Relaxed structures from a DFT study of a C vacancy near the interface of SiO2 on 4H-SiC(11-20)

They can include metastable forms and reference structures, such as a clean host or a free molecule. Learned potentials proposed many of the starting structures, and made any amorphous part.

A periodic cell (C79H4O57Si106, charge -2), relaxed in r2SCAN:
246
Lattice="10.6618 0 0 0 10.0772 0 0.455 0.5969 26.1351" pbc="T T T"
C 8.107 2.116 0.512
Si 2.804 0.151 0.61
C 2.825 2.079 0.58
C 4.558 7.076 0.65
C 6.425 9.519 0.601
Si 8.126 0.209 0.706
Si 4.573 5.188 0.727
C 10.052 7.225 0.724
Si 6.35 7.623 0.662
C 1.08 9.519 0.706
Si 1.022 2.642 0.78
Si 6.332 2.724 0.774
C 0.937 4.532 0.776
C 6.34 4.595 0.814
Si 9.925 5.355 0.789
Si 1.179 7.672 0.878
Si 9.028 2.736 2.146
Si 5.447 0.146 2.154
Si 0.135 0.176 2.188
Si 3.7 2.667 2.195
C 3.686 4.549 2.238
C 7.277 7.109 2.209
Si 9.056 7.776 2.237
C 3.678 9.614 2.168
C 9.022 9.663 2.206
C 5.465 2.037 2.253
C 0.123 2.062 2.259
C 9.032 4.627 2.266
Si 1.91 5.162 2.303
Si 7.253 5.227 2.315
C 1.982 7.028 2.35
Si 3.718 7.708 2.251
Si 2.806 0.159 3.739
Si 8.123 0.2 3.742
C 2.799 2.054 3.735
C 8.139 2.095 3.713
C 1.039 9.609 3.671
C 6.365 9.618 3.69
Si 1.014 2.664 3.819
Si 6.357 2.686 3.788
C 1.021 4.564 3.833
C 6.353 4.572 3.811
Si 4.577 5.199 3.794
Si 9.918 5.223 3.817
C 4.62 7.092 3.76
C 9.918 7.124 3.779
Si 1.051 7.732 3.829
Si 6.379 7.734 3.761
C 3.754 9.612 5.24
Si 5.485 0.169 5.27
C 0.143 1.996 5.341
C 5.471 2.065 5.314
Si 3.675 2.666 5.308
Si 9.042 2.68 5.303
C 3.678 4.575 5.325
C 9.035 4.584 5.339
Si 7.254 5.21 5.341
C 7.243 7.101 5.3
C 1.923 7.177 5.349
Si 3.691 7.732 5.3
Si 9.02 7.746 5.331
C 8.952 9.629 5.262
Si 0.133 10.094 5.29
Si 1.903 5.277 5.369
Si 8.13 0.167 6.841
C 2.782 1.998 6.836
C 8.131 2.064 6.839
C 4.582 7.106 6.844
Si 6.354 7.727 6.844
C 6.353 9.617 6.833
Si 2.818 10.09 6.833
Si 1.023 2.658 6.866
Si 6.357 2.689 6.857
C 1.026 4.577 6.875
C 6.358 4.576 6.868
Si 4.578 5.213 6.856
Si 9.943 5.286 6.864
C 9.913 7.184 6.853
Si 1.038 8.383 6.851
C 10.801 2.008 8.398
C 5.466 2.068 8.399
Si 3.672 2.667 8.365
Si 9.037 2.678 8.38
C 3.68 4.574 8.388
C 9.037 4.583 8.389
Si 7.256 5.21 8.395
Si 1.905 5.281 8.381
C 7.24 7.1 8.391
C 1.923 7.175 8.407
Si 3.684 7.732 8.389
Si 9.021 7.74 8.373
C 3.747 9.612 8.427
C 8.951 9.62 8.419
Si 10.785 10.103 8.408
Si 5.479 10.247 8.393
C 2.792 2.052 9.914
C 8.125 2.072 9.935
Si 1.015 2.676 9.933
Si 6.349 2.69 9.937
C 1.032 4.579 9.937
C 6.362 4.575 9.942
Si 4.582 5.202 9.919
Si 9.923 5.218 9.917
C 4.599 7.09 9.919
C 9.924 7.112 9.928
Si 1.047 7.738 9.929
Si 6.365 7.729 9.919
Si 2.794 10.233 9.925
Si 8.116 10.252 9.937
C 1.02 9.621 10.02
C 6.351 9.62 9.954
Si 3.668 2.676 11.435
Si 3.701 7.707 11.433
C 5.446 2.065 11.493
C 10.775 2.086 11.527
Si 9.008 2.696 11.463
C 3.696 4.557 11.469
C 9.037 4.583 11.466
Si 1.927 5.208 11.472
Si 7.26 5.21 11.464
C 1.928 7.097 11.488
C 7.285 7.105 11.457
Si 9.057 7.739 11.458
C 3.678 9.599 11.483
C 9.012 9.625 11.481
Si 5.439 10.247 11.467
Si 10.789 10.261 11.507
C 2.736 2.031 12.928
C 4.65 7.034 12.918
C 8.085 2.048 13.009
Si 6.331 2.686 13.042
C 6.379 4.57 13.031
Si 4.596 5.158 13.003
Si 9.951 5.232 12.973
C 9.954 7.114 13.021
Si 1.075 7.744 13.022
Si 6.385 7.739 12.957
C 6.308 9.629 13.011
Si 2.764 10.227 13.006
Si 8.088 10.225 13
Si 1.018 2.724 13.067
C 1.081 4.62 13.063
C 0.999 9.62 13.062
Si 3.566 2.591 14.444
Si 8.973 2.73 14.449
Si 3.857 7.677 14.41
C 9.036 4.611 14.492
Si 7.285 5.3 14.502
C 7.262 7.16 14.514
Si 9.022 7.703 14.535
C 3.723 9.52 14.503
C 8.987 9.559 14.495
Si 10.699 10.214 14.545
C 5.355 2.038 14.579
C 10.717 2.035 14.605
C 3.723 4.496 14.6
Si 1.988 5.324 14.604
C 2.074 7.205 14.555
Si 5.45 10.219 14.592
H 8.489 9.929 15.397
H 2.876 2.085 15.647
O 0.96 5.056 15.843
O 4.756 7.261 15.757
O 3.055 9.478 15.833
O 5.473 2.696 15.897
O 6.434 5.01 15.875
Si 10.013 5.315 15.921
O 9.697 6.925 15.874
O 0.554 9.468 15.914
O 6.197 9.465 15.861
O 8.444 2.346 15.98
O 0.335 2.434 16.021
Si 4.986 4.286 15.988
Si 6.294 7.816 15.974
Si 1.78 8.406 15.97
Si 9.677 2.813 16.951
O 9.6 4.432 17.238
O 4.356 4.617 17.434
O 6.937 7.479 17.438
O 1.66 7.596 17.361
O 9.664 2.072 18.357
Si 7.166 8.118 18.915
Si 4.555 4.276 18.986
Si 1.732 7.787 18.952
O 8.609 8.873 18.976
O 3.311 8.031 19.229
O 5.863 9.058 19.155
O 3.991 2.813 19.293
O 6.123 4.305 19.357
O 0.636 8.916 19.363
O 3.716 10.43 19.622
O 1.402 6.467 19.843
Si 9.313 2.109 19.926
O 3.757 5.321 19.902
Si 4.412 9.02 19.861
Si 9.837 9.203 20.006
O 7.197 7.074 20.142
O 7.761 2.438 20.181
Si 3.301 1.74 20.252
O 1.708 1.981 20.256
O 9.693 0.656 20.474
O 10.17 3.202 20.745
Si 6.87 3.689 20.657
Si 2.472 5.699 20.799
Si 0.994 2.97 21.321
O 7.742 4.86 21.326
O 1.757 4.391 21.397
O 9.725 8.384 21.383
O 4.602 8.644 21.418
Si 7.173 6.344 21.587
O 5.788 3.256 21.75
O 3.721 1.775 21.807
O 3.018 6.613 22.023
O 5.651 6.344 22.148
Si 4.414 7.364 22.394
Si 5.002 2.207 22.679
O 8.101 7.003 22.727
O 1.02 2.292 22.795
Si 8.987 8.35 22.818
O 5.92 0.931 22.968
O 7.999 9.588 23.101
Si 7.209 0.668 23.919
O 8.086 2.037 23.911
O 4.426 7.886 23.908
O 4.534 2.899 24.04
O 10.047 3.77 24.036
O 10.129 8.268 23.956
Si 0.864 3.133 24.175
O 2.234 4.018 24.327
O 7.602 4.567 24.427
Si 8.651 3.307 24.756
Si 3.641 3.665 25.139
Si 3.971 8.348 25.386
Si 10.308 8.978 25.398
O 6.485 10.464 25.36
O 4.326 5.095 25.526
Si 7.772 5.791 25.515
O 7.455 7.414 25.454
O 0.979 9.946 25.466
O 3.882 9.988 25.46
O 9.154 10.119 25.502
O 0.763 2.456 25.638
H 6.023 2.887 25.737
O 9.384 5.641 25.679
O 2.478 7.742 25.682
H 1.925 5.535 26.049

A periodic cell (C79H4O57Si106, charge -1, net moment 1 μB), relaxed in r2SCAN:
246
Lattice="10.6618 0 0 0 10.0772 0 0.455 0.5969 26.1351" pbc="T T T"
C 8.116 2.085 0.53
Si 2.816 0.123 0.63
C 2.835 2.047 0.592
C 6.434 9.491 0.619
Si 8.137 0.18 0.727
Si 4.579 5.16 0.724
C 4.561 7.049 0.652
C 10.057 7.187 0.736
Si 6.354 7.596 0.663
Si 1.028 2.593 0.791
Si 6.342 2.695 0.778
C 0.937 4.488 0.783
C 6.345 4.567 0.817
Si 9.929 5.317 0.792
C 1.098 9.479 0.768
Si 1.184 7.633 0.878
Si 5.466 0.12 2.172
Si 3.71 2.637 2.198
Si 9.037 2.695 2.156
C 3.695 4.52 2.24
C 7.278 7.08 2.218
Si 3.722 7.683 2.246
Si 9.057 7.738 2.24
C 3.693 9.587 2.192
C 9.031 9.623 2.239
Si 0.145 0.13 2.261
C 0.131 2.013 2.281
C 5.477 2.009 2.263
C 9.035 4.588 2.272
Si 1.915 5.114 2.297
Si 7.259 5.196 2.313
C 1.99 6.983 2.348
C 2.812 2.028 3.747
C 8.155 2.055 3.733
C 6.381 9.595 3.731
Si 2.814 0.134 3.755
Si 8.166 0.164 3.787
Si 1.021 2.603 3.84
Si 6.372 2.655 3.791
C 1.018 4.502 3.825
C 6.357 4.546 3.811
Si 4.586 5.184 3.782
Si 9.919 5.174 3.816
C 4.616 7.083 3.766
C 9.92 7.08 3.786
Si 1.051 7.683 3.803
Si 6.381 7.713 3.762
C 1.061 9.559 3.772
Si 5.471 0.154 5.29
C 5.477 2.047 5.319
Si 9.056 2.628 5.317
Si 3.705 2.682 5.295
C 9.026 4.532 5.333
C 3.7 4.564 5.311
Si 1.919 5.175 5.33
Si 7.249 5.183 5.336
C 1.94 7.042 5.298
C 7.237 7.079 5.303
Si 3.692 7.72 5.3
Si 9.002 7.711 5.316
C 3.701 9.607 5.294
C 9.03 9.589 5.334
C 0.17 1.946 5.392
Si 0.279 9.974 5.517
Si 0.909 7.81 6.673
Si 2.739 0.244 6.827
Si 8.134 0.162 6.85
C 2.825 2.126 6.843
Si 4.575 5.219 6.849
C 4.575 7.112 6.836
C 9.852 7.061 6.847
Si 6.349 7.732 6.837
C 6.349 9.619 6.84
C 8.127 2.058 6.855
Si 1.025 2.689 6.882
Si 6.354 2.688 6.858
C 1.014 4.581 6.864
C 6.349 4.578 6.869
Si 9.895 5.194 6.861
C 1.858 7.217 8.313
Si 3.656 7.772 8.342
Si 0.154 0.25 8.365
Si 5.442 0.193 8.369
C 5.454 2.09 8.401
C 10.775 2.139 8.443
Si 3.681 2.733 8.378
Si 9.004 2.712 8.399
C 3.671 4.627 8.391
C 9.003 4.593 8.402
Si 7.236 5.23 8.394
Si 1.887 5.277 8.367
C 7.233 7.124 8.382
Si 9.013 7.75 8.376
C 9.009 9.637 8.395
C 3.661 9.652 8.369
C 2.778 2.101 9.906
C 8.106 2.09 9.937
Si 6.334 2.716 9.94
C 1.024 4.64 9.936
C 6.342 4.608 9.937
Si 4.566 5.248 9.92
Si 9.904 5.244 9.918
C 4.559 7.14 9.886
C 9.906 7.138 9.918
Si 1.009 7.787 9.893
Si 6.341 7.761 9.903
C 6.328 9.648 9.922
C 1.003 9.669 9.943
Si 2.775 10.282 9.908
Si 8.114 10.272 9.916
Si 1.005 2.748 9.956
Si 3.656 2.718 11.434
C 7.261 7.139 11.439
C 1.911 7.152 11.44
Si 3.685 7.756 11.416
C 5.432 2.102 11.488
C 10.764 2.126 11.522
Si 8.992 2.726 11.463
C 3.682 4.602 11.463
C 9.02 4.615 11.459
Si 7.242 5.243 11.46
Si 1.917 5.26 11.468
Si 9.035 7.772 11.45
C 3.664 9.645 11.457
C 8.995 9.657 11.462
Si 5.429 10.286 11.454
Si 10.77 10.302 11.47
C 2.724 2.074 12.92
C 4.633 7.074 12.895
Si 6.369 7.775 12.947
C 8.073 2.083 13.004
Si 6.319 2.723 13.039
C 6.365 4.607 13.024
C 1.069 4.663 13.049
Si 4.584 5.197 13.002
Si 9.936 5.268 12.969
C 9.938 7.15 13.003
Si 1.057 7.785 12.997
C 0.984 9.66 13.018
C 6.294 9.665 12.992
Si 2.751 10.27 12.988
Si 8.073 10.263 12.989
Si 1.007 2.765 13.066
Si 3.555 2.63 14.441
Si 8.962 2.767 14.448
Si 3.843 7.717 14.392
C 9.023 4.647 14.484
Si 7.272 5.336 14.498
C 2.06 7.244 14.525
C 7.248 7.196 14.5
Si 9.008 7.739 14.526
C 3.708 9.558 14.482
C 8.976 9.595 14.475
Si 10.687 10.252 14.519
C 5.343 2.074 14.569
C 10.709 2.074 14.596
C 3.712 4.536 14.595
Si 1.977 5.364 14.595
Si 5.436 10.256 14.58
H 8.482 9.969 15.38
H 2.862 2.12 15.64
O 4.742 7.296 15.735
O 0.948 5.094 15.829
O 3.046 9.512 15.812
O 6.183 9.499 15.844
O 5.463 2.729 15.884
O 6.421 5.046 15.867
Si 10.002 5.35 15.916
O 9.686 6.961 15.858
O 0.546 9.499 15.878
O 8.439 2.378 15.976
O 0.328 2.466 16.008
Si 4.975 4.319 15.991
Si 6.28 7.851 15.968
Si 1.771 8.439 15.956
Si 9.674 2.843 16.951
O 9.592 4.463 17.228
O 1.66 7.625 17.341
O 4.349 4.632 17.439
O 6.925 7.511 17.427
O 9.675 2.099 18.352
Si 1.74 7.782 18.941
Si 7.162 8.132 18.916
Si 4.553 4.259 18.988
O 8.613 8.871 18.976
O 3.325 8.003 19.214
O 5.86 9.074 19.159
O 4.024 2.776 19.266
O 6.119 4.306 19.361
O 0.643 8.906 19.36
O 3.667 10.403 19.621
O 1.405 6.456 19.821
Si 9.317 2.111 19.922
O 3.738 5.272 19.921
Si 4.403 9.014 19.857
Si 9.844 9.2 20.003
O 7.192 7.078 20.136
Si 3.303 1.735 20.24
O 1.718 2.018 20.247
O 7.762 2.434 20.167
O 9.704 0.656 20.457
Si 6.874 3.683 20.654
O 10.163 3.198 20.759
Si 2.458 5.693 20.803
Si 0.99 2.976 21.329
O 7.745 4.858 21.318
O 1.724 4.41 21.432
O 9.734 8.392 21.388
O 4.598 8.643 21.416
Si 7.177 6.342 21.578
O 3.735 1.767 21.792
O 5.81 3.239 21.761
O 3.016 6.616 22.016
O 5.655 6.343 22.144
Si 4.414 7.358 22.385
Si 5.011 2.189 22.675
O 8.113 6.989 22.723
O 1.027 2.274 22.795
Si 8.997 8.337 22.822
O 5.917 0.907 22.983
O 8.001 9.564 23.126
Si 7.205 0.643 23.932
O 8.092 2.005 23.93
O 4.429 7.872 23.907
O 4.54 2.871 24.044
O 10.141 8.255 23.966
O 10.056 3.74 24.056
Si 0.872 3.099 24.182
O 2.237 3.987 24.345
O 7.606 4.534 24.435
Si 8.658 3.276 24.764
Si 3.647 3.633 25.14
Si 3.973 8.323 25.383
Si 10.311 8.948 25.415
O 6.489 10.445 25.384
O 4.329 5.064 25.532
Si 7.777 5.763 25.514
O 7.46 7.386 25.462
O 0.976 9.924 25.534
O 3.881 9.962 25.479
O 9.158 10.086 25.527
O 0.773 2.414 25.647
H 6.03 2.855 25.745
O 9.387 5.614 25.685
O 2.481 7.713 25.683
H 1.922 5.482 26.05

A periodic cell (C79H4O57Si106, charge -1, net moment 1 μB), relaxed in r2SCAN:
246
Lattice="10.6618 0 0 0 10.0772 0 0.455 0.5969 26.1351" pbc="T T T"
C 8.132 2.094 0.538
Si 2.832 0.131 0.638
C 2.848 2.054 0.595
C 6.452 9.5 0.63
Si 8.157 0.189 0.74
Si 4.594 5.168 0.73
C 4.577 7.058 0.657
Si 6.372 7.604 0.671
Si 1.042 2.6 0.798
Si 6.357 2.703 0.784
C 0.954 4.499 0.793
C 6.361 4.576 0.825
Si 9.946 5.326 0.803
C 10.076 7.196 0.751
C 1.12 9.489 0.807
Si 1.202 7.645 0.901
Si 5.485 0.128 2.179
Si 3.721 2.643 2.201
Si 9.052 2.704 2.164
C 3.708 4.527 2.244
C 7.3 7.086 2.224
C 3.71 9.594 2.196
Si 0.168 0.137 2.318
C 0.145 2.022 2.29
C 5.49 2.017 2.267
C 9.052 4.597 2.281
Si 1.931 5.132 2.306
Si 7.276 5.203 2.32
Si 3.743 7.69 2.254
Si 9.078 7.748 2.253
C 9.056 9.633 2.252
C 2.008 7.002 2.374
C 2.819 2.031 3.746
C 8.166 2.065 3.74
C 6.415 9.6 3.731
Si 2.822 0.135 3.756
Si 8.199 0.171 3.801
Si 1.03 2.629 3.837
Si 6.383 2.66 3.795
C 1.034 4.52 3.828
C 6.375 4.551 3.818
Si 4.603 5.178 3.786
Si 9.934 5.19 3.824
C 4.647 7.076 3.766
C 9.94 7.094 3.799
Si 1.065 7.708 3.836
Si 6.41 7.718 3.769
C 1.067 9.58 3.865
C 3.76 9.589 5.249
Si 5.499 0.153 5.274
C 5.482 2.045 5.316
Si 3.703 2.665 5.296
Si 9.055 2.659 5.32
C 3.71 4.551 5.316
C 9.037 4.559 5.343
Si 1.936 5.173 5.335
Si 7.263 5.195 5.343
C 1.969 7.039 5.313
C 7.268 7.09 5.316
Si 3.725 7.706 5.29
Si 9.042 7.732 5.333
C 0.162 2.022 5.38
C 9.057 9.603 5.364
Si 0.269 10.154 5.72
Si 2.779 10.215 6.73
C 2.803 2.066 6.832
C 4.589 7.097 6.838
Si 6.359 7.729 6.838
Si 1.058 7.759 6.774
C 6.34 9.614 6.833
Si 8.113 0.163 6.855
C 8.125 2.063 6.853
Si 1.022 2.702 6.884
Si 6.353 2.685 6.856
C 1.032 4.586 6.875
C 6.356 4.574 6.869
Si 4.583 5.204 6.851
Si 9.918 5.215 6.869
C 9.919 7.104 6.862
Si 10.665 0.27 8.247
C 3.644 9.624 8.341
C 5.448 2.073 8.393
C 10.755 2.149 8.438
Si 3.672 2.695 8.365
Si 8.992 2.724 8.397
C 3.681 4.589 8.388
C 9.004 4.604 8.399
Si 1.907 5.236 8.391
Si 7.236 5.227 8.395
C 1.907 7.139 8.369
C 7.238 7.116 8.382
Si 3.679 7.743 8.354
Si 9.014 7.751 8.383
C 8.93 9.629 8.418
Si 5.427 10.257 8.357
C 0.969 9.659 9.832
C 2.764 2.083 9.895
C 8.092 2.085 9.933
Si 6.322 2.705 9.935
C 1.019 4.616 9.943
C 6.341 4.595 9.935
Si 4.567 5.225 9.919
Si 9.903 5.236 9.92
C 4.57 7.117 9.891
C 9.905 7.129 9.92
Si 6.343 7.749 9.905
Si 1.007 7.772 9.886
C 6.295 9.635 9.921
Si 2.746 10.267 9.866
Si 8.072 10.265 9.924
Si 0.99 2.73 9.951
Si 3.642 2.703 11.424
C 1.903 7.141 11.438
C 7.258 7.127 11.439
Si 3.678 7.742 11.41
Si 9.029 7.761 11.449
C 3.635 9.631 11.431
Si 5.4 10.273 11.444
Si 10.751 10.287 11.415
C 5.417 2.089 11.481
C 10.75 2.108 11.51
Si 8.98 2.715 11.458
C 3.674 4.588 11.459
C 9.015 4.604 11.457
Si 1.91 5.247 11.467
Si 7.238 5.23 11.459
C 8.976 9.647 11.453
C 2.711 2.06 12.911
C 4.625 7.062 12.891
Si 6.36 7.764 12.943
C 8.059 2.073 12.998
Si 6.305 2.711 13.033
C 1.06 4.65 13.046
C 6.356 4.595 13.02
Si 4.575 5.184 12.998
Si 9.928 5.257 12.967
C 9.93 7.139 13.001
Si 1.048 7.773 12.989
C 0.966 9.647 12.975
C 6.275 9.654 12.981
Si 2.733 10.257 12.967
Si 8.057 10.252 12.981
Si 0.995 2.75 13.054
Si 3.542 2.618 14.433
Si 8.95 2.755 14.443
Si 3.834 7.706 14.387
C 9.014 4.636 14.481
Si 7.262 5.325 14.495
C 2.051 7.233 14.519
C 7.238 7.186 14.498
Si 8.998 7.728 14.522
C 3.693 9.547 14.466
C 8.96 9.583 14.464
Si 10.671 10.241 14.486
C 5.33 2.062 14.562
C 10.697 2.061 14.582
C 3.702 4.523 14.592
Si 1.968 5.352 14.591
Si 5.421 10.244 14.569
H 8.477 9.963 15.372
H 2.849 2.107 15.632
O 4.733 7.288 15.731
O 0.939 5.085 15.826
O 0.539 9.487 15.841
O 3.037 9.503 15.799
O 6.168 9.491 15.834
O 5.454 2.716 15.877
O 6.412 5.034 15.864
Si 9.992 5.339 15.913
O 9.675 6.95 15.855
Si 1.763 8.43 15.944
O 0.321 2.449 15.993
O 8.433 2.364 15.972
Si 4.966 4.305 15.988
Si 6.271 7.844 15.966
Si 9.671 2.828 16.943
O 9.587 4.449 17.222
O 1.649 7.631 17.338
O 4.347 4.62 17.438
O 6.923 7.51 17.425
O 9.681 2.089 18.347
Si 1.743 7.791 18.938
Si 7.168 8.128 18.916
Si 4.559 4.268 18.991
O 8.621 8.862 18.979
O 3.328 8.019 19.201
O 5.869 9.074 19.16
O 4.02 2.794 19.289
O 6.126 4.311 19.36
O 0.648 8.915 19.363
O 3.69 10.415 19.621
O 1.415 6.465 19.822
Si 9.323 2.114 19.918
O 3.755 5.299 19.914
Si 4.412 9.018 19.855
Si 9.849 9.201 20.008
O 7.196 7.078 20.14
O 7.771 2.444 20.163
Si 3.312 1.736 20.253
O 1.724 2.002 20.26
O 9.7 0.658 20.458
Si 6.881 3.69 20.654
O 10.175 3.2 20.753
Si 2.47 5.701 20.799
Si 1 2.977 21.329
O 7.75 4.863 21.325
O 1.743 4.407 21.416
O 9.749 8.4 21.398
O 4.601 8.642 21.413
Si 7.188 6.349 21.587
O 3.746 1.761 21.806
O 5.816 3.24 21.759
O 3.024 6.616 22.02
O 5.667 6.353 22.157
Si 4.421 7.363 22.39
Si 5.024 2.192 22.681
O 8.13 6.996 22.727
O 1.035 2.288 22.8
Si 9.015 8.344 22.834
O 5.935 0.915 22.994
O 8.017 9.57 23.136
Si 7.223 0.65 23.943
O 8.11 2.012 23.939
O 4.428 7.882 23.91
O 4.554 2.88 24.048
O 10.159 8.269 23.98
O 10.069 3.754 24.062
Si 0.885 3.114 24.187
O 2.253 3.999 24.348
O 7.623 4.543 24.444
Si 8.674 3.285 24.771
Si 3.661 3.642 25.144
Si 3.984 8.332 25.39
Si 10.326 8.959 25.434
O 6.505 10.454 25.395
O 4.345 5.072 25.538
Si 7.794 5.772 25.522
O 7.477 7.396 25.468
O 3.889 9.971 25.482
O 9.166 10.09 25.537
O 0.979 9.947 25.578
O 0.786 2.429 25.652
H 6.046 2.866 25.749
O 9.404 5.626 25.695
O 2.493 7.726 25.702
H 1.938 5.491 26.058

A periodic cell (C79H4O57Si106), relaxed in r2SCAN:
246
Lattice="10.6618 0 0 0 10.0772 0 0.455 0.5969 26.1351" pbc="T T T"
C 8.084 2.085 0.522
Si 2.777 0.128 0.627
C 2.806 2.05 0.592
C 6.392 9.493 0.61
Si 8.092 0.182 0.707
Si 4.552 5.161 0.719
C 4.53 7.05 0.656
C 10.025 7.191 0.726
Si 6.32 7.597 0.655
C 1.056 9.483 0.736
Si 1 2.6 0.773
Si 6.312 2.697 0.77
C 0.91 4.493 0.773
C 6.318 4.569 0.812
Si 9.9 5.32 0.776
Si 1.153 7.635 0.86
Si 9.004 2.699 2.138
Si 0.094 0.139 2.203
Si 5.417 0.123 2.164
Si 3.683 2.64 2.192
C 3.67 4.524 2.241
C 7.243 7.084 2.216
Si 3.693 7.685 2.244
Si 9.021 7.74 2.221
C 3.646 9.589 2.207
C 8.979 9.627 2.223
C 0.101 2.019 2.268
C 5.447 2.011 2.262
C 9.008 4.59 2.261
Si 1.891 5.115 2.28
Si 7.23 5.198 2.303
C 1.961 6.984 2.334
C 8.124 2.059 3.726
C 1.014 9.557 3.706
C 6.304 9.596 3.738
Si 2.771 0.142 3.767
Si 8.088 0.17 3.751
C 2.788 2.032 3.753
Si 1.001 2.611 3.816
Si 6.34 2.659 3.787
C 0.998 4.506 3.819
C 6.333 4.549 3.81
Si 4.561 5.186 3.781
Si 9.896 5.174 3.799
C 4.581 7.09 3.775
C 9.894 7.08 3.768
Si 1.022 7.674 3.773
Si 6.346 7.712 3.759
Si 5.418 0.162 5.323
C 5.458 2.051 5.33
Si 9.03 2.635 5.304
Si 3.686 2.68 5.302
C 9.017 4.535 5.325
C 3.683 4.567 5.319
Si 1.904 5.178 5.321
Si 7.233 5.181 5.329
C 1.913 7.058 5.287
C 7.219 7.076 5.297
Si 3.667 7.723 5.316
Si 8.976 7.699 5.291
C 8.958 9.583 5.275
Si 0.121 10.015 5.297
C 0.153 1.934 5.379
C 3.586 9.616 5.372
Si 0.922 7.791 6.678
Si 8.151 0.169 6.836
Si 9.899 5.196 6.849
C 4.577 7.115 6.84
C 9.864 7.077 6.822
Si 6.355 7.732 6.84
C 6.358 9.621 6.846
C 2.816 2.121 6.866
C 8.132 2.061 6.852
Si 1.027 2.694 6.879
Si 6.354 2.692 6.864
C 1.014 4.583 6.857
C 6.353 4.581 6.871
Si 4.578 5.22 6.852
Si 2.72 0.255 7.015
C 1.877 7.221 8.313
C 9.141 9.644 8.334
Si 5.492 0.196 8.395
Si 0.327 0.274 8.414
C 0.149 2.138 8.443
C 5.473 2.092 8.411
Si 3.698 2.737 8.4
Si 9.026 2.711 8.396
C 3.687 4.628 8.398
C 9.027 4.595 8.395
Si 7.256 5.232 8.395
Si 1.903 5.272 8.37
C 7.264 7.132 8.376
Si 3.689 7.766 8.365
Si 9.052 7.751 8.37
C 3.726 9.646 8.435
C 2.812 2.098 9.927
C 8.147 2.091 9.934
Si 6.368 2.716 9.949
C 1.052 4.641 9.939
C 6.373 4.608 9.939
Si 4.596 5.245 9.931
Si 9.93 5.244 9.921
C 4.596 7.137 9.896
C 9.938 7.139 9.913
Si 1.044 7.781 9.913
Si 6.385 7.76 9.91
C 6.407 9.649 9.919
Si 8.199 10.277 9.905
Si 1.043 2.752 9.973
C 1.063 9.664 9.989
Si 2.838 10.28 9.97
C 1.952 7.149 11.448
C 7.299 7.139 11.442
Si 3.729 7.751 11.436
C 5.474 2.101 11.496
C 10.803 2.126 11.53
Si 3.696 2.718 11.455
Si 9.03 2.727 11.471
C 3.718 4.601 11.471
C 9.054 4.615 11.459
Si 7.276 5.242 11.469
Si 1.953 5.257 11.48
Si 9.074 7.769 11.457
C 3.728 9.64 11.49
C 9.047 9.657 11.46
Si 5.493 10.287 11.469
Si 10.817 10.303 11.504
C 2.764 2.072 12.935
C 4.674 7.071 12.907
C 8.114 2.082 13.004
C 6.403 4.605 13.028
Si 4.622 5.194 13.015
Si 9.973 5.267 12.975
C 9.977 7.15 13.003
Si 1.097 7.783 13.012
Si 6.41 7.773 12.96
C 1.032 9.659 13.037
C 6.343 9.663 13.004
Si 2.8 10.27 13.019
Si 8.119 10.262 12.996
Si 6.36 2.722 13.052
Si 1.047 2.766 13.082
C 1.106 4.662 13.054
Si 3.882 7.713 14.407
Si 3.597 2.628 14.459
Si 9.001 2.766 14.453
C 9.062 4.646 14.486
Si 7.311 5.333 14.506
C 2.098 7.241 14.535
C 7.288 7.192 14.506
Si 9.048 7.736 14.533
C 3.751 9.555 14.506
C 9.021 9.592 14.478
Si 10.729 10.253 14.537
C 5.386 2.072 14.582
C 10.746 2.073 14.608
C 3.75 4.533 14.602
Si 2.016 5.362 14.607
Si 5.482 10.253 14.599
H 8.521 9.966 15.38
H 2.898 2.114 15.653
O 4.782 7.286 15.74
O 0.985 5.085 15.834
O 3.092 9.499 15.834
O 5.493 2.728 15.896
O 6.46 5.04 15.87
Si 10.04 5.346 15.925
O 9.729 6.957 15.858
O 0.591 9.501 15.891
O 6.23 9.49 15.854
O 8.464 2.378 15.971
O 0.354 2.463 16.02
Si 5.011 4.321 16.004
Si 6.319 7.841 15.98
Si 1.808 8.433 15.974
Si 9.692 2.838 16.959
O 9.619 4.46 17.231
O 1.676 7.611 17.349
O 4.372 4.644 17.44
O 6.954 7.489 17.434
O 9.668 2.089 18.355
Si 7.17 8.117 18.924
Si 4.554 4.266 18.993
Si 1.74 7.775 18.952
O 8.613 8.869 18.978
O 3.318 8.012 19.229
O 5.862 9.051 19.154
O 3.984 2.798 19.259
O 6.12 4.285 19.364
O 0.639 8.898 19.362
O 3.703 10.416 19.616
O 1.405 6.446 19.826
Si 9.313 2.104 19.928
O 3.756 5.297 19.921
Si 4.41 9.013 19.86
Si 9.842 9.196 20.005
O 7.199 7.065 20.144
Si 3.291 1.735 20.229
O 1.7 1.987 20.24
O 7.759 2.417 20.183
O 9.708 0.652 20.465
Si 6.87 3.668 20.662
O 10.161 3.2 20.753
Si 2.465 5.687 20.802
Si 0.988 2.964 21.315
O 7.738 4.843 21.33
O 1.746 4.386 21.416
O 9.717 8.383 21.386
O 4.6 8.64 21.421
Si 7.169 6.327 21.584
O 3.707 1.78 21.788
O 5.799 3.232 21.767
O 3.009 6.609 22.024
O 5.647 6.335 22.152
Si 4.408 7.354 22.383
Si 4.985 2.187 22.668
O 8.1 6.975 22.733
O 1.008 2.271 22.789
Si 8.974 8.328 22.812
O 5.881 0.896 22.978
O 7.974 9.553 23.124
Si 7.17 0.633 23.917
O 8.057 1.996 23.928
O 4.418 7.872 23.91
O 4.517 2.866 24.044
O 10.117 8.248 23.959
O 10.026 3.735 24.051
Si 0.844 3.096 24.169
O 2.207 3.987 24.348
O 7.572 4.529 24.431
Si 8.625 3.272 24.746
Si 3.621 3.634 25.129
Si 3.949 8.323 25.376
Si 10.282 8.948 25.396
O 6.452 10.44 25.374
O 4.299 5.064 25.534
Si 7.747 5.763 25.5
O 7.429 7.388 25.461
O 0.954 9.916 25.504
O 3.857 9.961 25.492
O 9.131 10.085 25.522
O 0.744 2.413 25.64
H 5.995 2.85 25.744
O 9.357 5.616 25.675
O 2.457 7.712 25.676
H 1.895 5.487 26.039
